Relaxed structures: Pnma K2SO4(001) on P63mc CdSe(10-10)

3 cells of K2SO4(001) on 4 of CdSe(10-10), with [100] along [0001]; the film is strained by +1.7% and −4.4% in the plane and +1.3% along its normal. The learned potential PET-MAD placed the film on the substrate, for up to three pairs of terminations. DFT then relaxed up to 6 Å on each side of the interface, with the rest of the substrate held and the rest of the film rigid, and the same atoms of each slab alone.

The interface (48 Cd, 48 K, 96 O, 24 S and 48 Se atoms), relaxed in r2SCAN+rVV10:
264
Lattice="0 7.0487 0 -17.3138 0 0 0 0 56" pbc="T T F"
Se -15.15 4.154 7.419
Se -10.822 4.154 7.419
Se -6.494 4.154 7.419
Se -2.165 4.154 7.419
Cd -15.146 6.536 8.256
Cd -10.818 6.536 8.256
Cd -6.49 6.536 8.256
Cd -2.161 6.536 8.256
Cd -12.985 3.524 8.767
Cd -8.657 3.524 8.767
Cd -4.328 3.524 8.767
Cd 0 3.524 8.767
Se -12.984 0.805 8.887
Se -8.656 0.805 8.887
Se -4.327 0.805 8.887
Se 0.001 0.805 8.887
Se -12.986 4.354 11.321
Se -8.658 4.354 11.321
Se -4.329 4.354 11.321
Se -0.001 4.354 11.321
Cd -12.985 7.003 11.407
Cd -8.656 7.003 11.407
Cd -4.328 7.003 11.407
Cd 0.001 7.003 11.407
Se -15.15 0.87 12.599
Se -10.821 0.87 12.599
Se -6.493 0.87 12.599
Se -2.164 0.87 12.599
Cd -15.15 3.523 12.599
Cd -10.821 3.523 12.599
Cd -6.493 3.523 12.599
Cd -2.164 3.523 12.599
Se -15.15 4.394 15.098
Se -10.821 4.394 15.098
Se -6.493 4.394 15.098
Se -2.164 4.394 15.098
Cd -15.15 7.047 15.098
Cd -10.821 7.047 15.098
Cd -6.493 7.047 15.098
Cd -2.164 7.047 15.098
Se -12.985 0.87 16.348
Se -8.657 0.87 16.348
Se -4.329 0.87 16.348
Se 0 0.87 16.348
Cd -12.985 3.523 16.348
Cd -8.657 3.523 16.348
Cd -4.329 3.523 16.348
Cd 0 3.523 16.348
Se -12.985 4.394 18.846
Se -8.657 4.394 18.846
Se -4.329 4.394 18.846
Se 0 4.394 18.846
Cd -12.985 7.047 18.846
Cd -8.657 7.047 18.846
Cd -4.329 7.047 18.846
Cd 0 7.047 18.846
Se -15.15 0.87 20.096
Se -10.821 0.87 20.096
Se -6.493 0.87 20.096
Se -2.164 0.87 20.096
Cd -15.15 3.523 20.096
Cd -10.821 3.523 20.096
Cd -6.493 3.523 20.096
Cd -2.164 3.523 20.096
Se -15.15 4.394 22.595
Se -10.821 4.394 22.595
Se -6.493 4.394 22.595
Se -2.164 4.394 22.595
Cd -15.15 7.047 22.595
Cd -10.821 7.047 22.595
Cd -6.493 7.047 22.595
Cd -2.164 7.047 22.595
Se -4.329 0.895 23.747
Se -17.311 0.9 23.801
Se -12.985 0.905 23.78
Se -8.66 0.901 23.801
Cd -4.328 3.523 23.783
Cd -12.986 3.563 23.875
Cd -8.655 3.567 23.91
Cd -0.002 3.566 23.908
Cd -12.989 0.041 26.24
Cd -4.33 0.051 26.223
Se -4.338 4.429 26.247
Cd -17.301 0.027 26.28
Cd -8.673 0.028 26.277
Se -12.995 4.351 26.412
Se -8.64 4.356 26.471
Se -0.037 4.359 26.465
Cd -6.384 3.234 27.326
Cd -2.292 3.23 27.31
Cd -15.171 3.22 27.474
Cd -10.826 3.215 27.476
Se -15.144 0.637 27.636
Se -10.832 0.631 27.637
Se -6.467 0.708 27.553
Se -2.193 0.711 27.553
K -13.018 5.748 29.516
O -5.61 3.649 29.622
O -3.164 3.611 29.621
K -1.37 5.635 29.642
K -7.427 5.653 29.623
O -14.803 3.719 29.755
O -11.268 3.696 29.754
O -17.197 3.506 30.058
O -8.877 3.513 30.078
S -4.378 4.137 30.312
K -4.382 1.082 30.425
O -4.354 5.604 30.351
S -15.97 4.104 30.618
S -10.115 4.098 30.627
O -16.075 5.571 30.688
O -10.032 5.567 30.692
K -15.954 1.067 30.776
K -10.134 1.066 30.794
O -7.264 0.797 31.024
O -1.51 0.789 31.029
O -13.041 0.857 31.022
O -4.387 3.581 31.696
O -15.743 3.545 31.98
O -10.347 3.542 31.989
K -7.203 3.283 32.323
K -1.558 3.28 32.325
O -13.048 5.827 32.283
S -7.229 0.249 32.398
S -1.541 0.248 32.405
S -13.044 0.252 32.374
K -13.047 3.302 32.374
O -7.191 5.82 32.376
O -1.578 5.819 32.392
O -14.254 0.712 33.104
O -11.835 0.707 33.108
O -8.442 0.709 33.126
O -0.325 0.712 33.127
O -6.021 0.764 33.09
O -2.747 0.765 33.097
K -4.383 5.688 33.466
K -15.933 5.706 33.563
K -10.151 5.705 33.567
K -15.931 2.206 34.53
K -10.157 2.205 34.53
K -4.387 2.204 34.553
O -14.263 4.256 35.057
O -11.826 4.261 35.051
O -8.492 4.256 35.057
O -6.054 4.261 35.051
O -2.72 4.256 35.057
O -0.283 4.261 35.051
K -13.043 6.814 35.647
K -7.271 6.814 35.647
K -1.5 6.814 35.647
O -13.038 2.29 35.735
O -7.267 2.29 35.735
O -1.496 2.29 35.735
S -13.041 3.758 35.74
S -7.27 3.758 35.74
S -1.499 3.758 35.74
O -15.924 7.013 35.962
O -10.153 7.013 35.962
O -4.382 7.013 35.962
O -13.04 4.276 37.131
O -7.268 4.276 37.131
O -1.497 4.276 37.131
S -15.927 0.483 37.352
S -10.156 0.483 37.352
S -4.385 0.483 37.352
O -15.925 1.951 37.357
O -10.154 1.951 37.357
O -4.383 1.951 37.357
K -15.928 4.476 37.445
K -10.156 4.476 37.445
K -4.385 4.476 37.445
O -17.149 7.033 38.034
O -14.71 7.03 38.041
O -11.378 7.033 38.034
O -8.939 7.03 38.041
O -5.606 7.033 38.034
O -3.168 7.03 38.041
K -13.043 2.043 38.584
K -7.271 2.043 38.584
K -1.5 2.043 38.584
K -13.041 5.568 39.532
K -7.27 5.568 39.532
K -1.499 5.568 39.532
O -17.146 3.507 40.077
O -14.708 3.508 40.079
O -11.375 3.507 40.077
O -8.937 3.508 40.079
O -5.604 3.507 40.077
O -3.166 3.508 40.079
K -15.928 0.952 40.671
K -10.157 0.952 40.671
K -4.386 0.952 40.671
S -15.928 4.008 40.764
S -10.156 4.008 40.764
S -4.385 4.008 40.764
O -15.929 5.476 40.759
O -10.158 5.476 40.759
O -4.386 5.476 40.759
O -13.042 0.753 40.986
O -7.271 0.753 40.986
O -1.499 0.753 40.986
O -15.928 3.489 42.154
O -10.157 3.489 42.154
O -4.386 3.489 42.154
S -13.042 0.234 42.376
S -7.271 0.234 42.376
S -1.5 0.234 42.376
O -13.042 5.815 42.38
O -7.271 5.815 42.38
O -1.5 5.815 42.38
K -13.042 3.29 42.469
K -7.271 3.29 42.469
K -1.5 3.29 42.469
O -14.261 0.734 43.062
O -11.823 0.735 43.062
O -8.49 0.734 43.062
O -6.052 0.735 43.062
O -2.719 0.734 43.062
O -0.281 0.735 43.062
K -15.929 5.734 43.615
K -10.157 5.734 43.615
K -4.386 5.734 43.615
K -15.929 2.207 44.554
K -10.157 2.207 44.554
K -4.386 2.207 44.554
O -14.25 4.246 45.129
O -8.479 4.246 45.129
O -2.708 4.246 45.129
O -11.835 4.251 45.13
O -6.064 4.251 45.13
O -0.293 4.251 45.13
O -13.039 2.244 45.759
O -7.268 2.244 45.759
O -1.496 2.244 45.759
S -13.042 3.715 45.816
S -7.271 3.715 45.816
S -1.5 3.715 45.816
K -13.047 6.765 45.751
K -7.276 6.765 45.751
K -1.505 6.765 45.751
O -15.933 0.085 46.051
O -10.162 0.085 46.051
O -4.39 0.085 46.051
O -13.044 4.185 47.224
O -7.273 4.185 47.224
O -1.502 4.185 47.224
K -15.931 4.576 47.385
K -10.16 4.576 47.385
K -4.388 4.576 47.385
S -15.933 0.517 47.483
S -10.162 0.517 47.483
S -4.391 0.517 47.483
O -15.928 2 47.577
O -10.157 2 47.577
O -4.386 2 47.577
O -17.148 7.019 48.124
O -14.722 7.012 48.125
O -11.377 7.019 48.124
O -8.951 7.012 48.125
O -5.606 7.019 48.124
O -3.18 7.012 48.125
K -13.049 1.9 48.571
K -7.278 1.9 48.571
K -1.507 1.9 48.571

The strained slab of Pnma K2SO4(001) alone (48 K, 96 O and 24 S atoms), relaxed in r2SCAN+rVV10:
168
Lattice="0 7.0487 0 -17.3138 0 0 0 0 33.6" pbc="T T F"
K -13.049 5.431 7.312
K -7.277 5.431 7.312
K -1.506 5.431 7.311
O -17.147 3.495 7.74
O -14.719 3.492 7.74
O -11.376 3.496 7.742
O -8.948 3.494 7.741
O -5.605 3.495 7.742
O -3.177 3.493 7.74
O -15.93 5.526 8.296
O -10.16 5.526 8.299
O -4.389 5.526 8.297
S -15.932 4.041 8.382
S -10.161 4.042 8.384
S -4.39 4.042 8.383
K -15.932 1.047 8.486
K -10.16 1.048 8.487
K -4.389 1.047 8.487
O -13.046 0.659 8.643
O -7.275 0.659 8.643
O -1.504 0.66 8.642
O -15.933 3.605 9.814
O -10.161 3.604 9.815
O -4.389 3.604 9.814
S -1.503 0.192 10.05
S -13.046 0.193 10.05
S -7.274 0.193 10.051
K -13.046 3.241 10.096
K -7.275 3.242 10.098
K -1.504 3.241 10.095
O -13.047 5.769 10.108
O -7.274 5.769 10.108
O -1.503 5.769 10.107
O -14.254 0.726 10.737
O -11.837 0.724 10.736
O -8.482 0.725 10.738
O -6.066 0.725 10.736
O -2.71 0.724 10.737
O -0.294 0.724 10.736
K -15.929 5.728 11.31
K -10.159 5.728 11.31
K -4.387 5.728 11.31
K -15.933 2.208 12.243
K -10.161 2.208 12.243
K -4.389 2.208 12.243
O -14.265 4.255 12.8
O -11.828 4.261 12.794
O -8.493 4.255 12.8
O -6.056 4.261 12.794
O -2.722 4.255 12.8
O -0.285 4.261 12.794
K -13.044 6.813 13.39
K -7.273 6.813 13.39
K -1.502 6.813 13.39
O -13.04 2.289 13.478
O -7.269 2.289 13.478
O -1.498 2.289 13.478
S -13.043 3.757 13.484
S -7.272 3.757 13.484
S -1.501 3.757 13.484
O -15.926 7.012 13.705
O -10.155 7.012 13.705
O -4.384 7.012 13.705
O -13.041 4.276 14.874
O -7.27 4.276 14.874
O -1.499 4.276 14.874
S -15.929 0.482 15.095
S -10.158 0.482 15.095
S -4.387 0.482 15.095
O -15.927 1.95 15.1
O -10.156 1.95 15.1
O -4.385 1.95 15.1
K -15.93 4.475 15.188
K -10.158 4.475 15.188
K -4.387 4.475 15.188
O -17.151 7.032 15.778
O -14.712 7.029 15.785
O -11.38 7.032 15.778
O -8.941 7.029 15.785
O -5.608 7.032 15.778
O -3.17 7.029 15.785
K -13.044 2.042 16.327
K -7.273 2.042 16.327
K -1.502 2.042 16.327
K -13.043 5.567 17.276
K -7.272 5.567 17.276
K -1.5 5.567 17.276
O -17.148 3.506 17.821
O -14.71 3.508 17.822
O -11.377 3.506 17.821
O -8.939 3.508 17.822
O -5.605 3.506 17.821
O -3.167 3.508 17.822
K -15.93 0.951 18.415
K -10.159 0.951 18.415
K -4.388 0.951 18.415
S -15.93 4.007 18.508
S -10.158 4.007 18.508
S -4.387 4.007 18.508
O -15.931 5.475 18.502
O -10.159 5.475 18.502
O -4.388 5.475 18.502
O -13.044 0.752 18.729
O -7.272 0.752 18.729
O -1.501 0.752 18.729
O -15.93 3.489 19.898
O -10.159 3.489 19.898
O -4.388 3.489 19.898
S -13.044 0.233 20.119
S -7.273 0.233 20.119
S -1.501 0.233 20.119
O -13.044 5.814 20.124
O -7.273 5.814 20.124
O -1.501 5.814 20.124
K -13.044 3.289 20.212
K -7.273 3.289 20.212
K -1.502 3.289 20.212
O -14.263 0.734 20.805
O -11.825 0.734 20.805
O -8.492 0.734 20.805
O -6.054 0.734 20.805
O -2.72 0.734 20.805
O -0.283 0.734 20.805
K -15.931 5.734 21.358
K -10.159 5.734 21.358
K -4.388 5.734 21.358
K -15.931 2.206 22.297
K -10.159 2.206 22.297
K -4.388 2.206 22.297
O -14.252 4.246 22.872
O -8.481 4.246 22.872
O -2.71 4.246 22.872
O -11.837 4.251 22.873
O -6.066 4.251 22.873
O -0.295 4.251 22.873
O -13.041 2.244 23.502
O -7.27 2.244 23.502
O -1.498 2.244 23.502
K -13.049 6.764 23.494
K -7.278 6.764 23.494
K -1.507 6.764 23.494
S -13.044 3.715 23.559
S -7.273 3.715 23.559
S -1.501 3.715 23.559
O -15.935 0.085 23.795
O -10.163 0.085 23.795
O -4.392 0.085 23.795
O -13.046 4.185 24.967
O -7.275 4.185 24.967
O -1.503 4.185 24.967
K -15.933 4.576 25.128
K -10.162 4.576 25.128
K -4.39 4.576 25.128
S -15.935 0.517 25.227
S -10.164 0.517 25.227
S -4.392 0.517 25.227
O -15.93 1.999 25.32
O -10.159 1.999 25.32
O -4.388 1.999 25.32
O -17.15 7.018 25.867
O -14.724 7.011 25.869
O -11.379 7.018 25.867
O -8.953 7.011 25.869
O -5.607 7.018 25.867
O -3.182 7.011 25.869
K -13.051 1.9 26.314
K -7.28 1.9 26.314
K -1.508 1.9 26.314
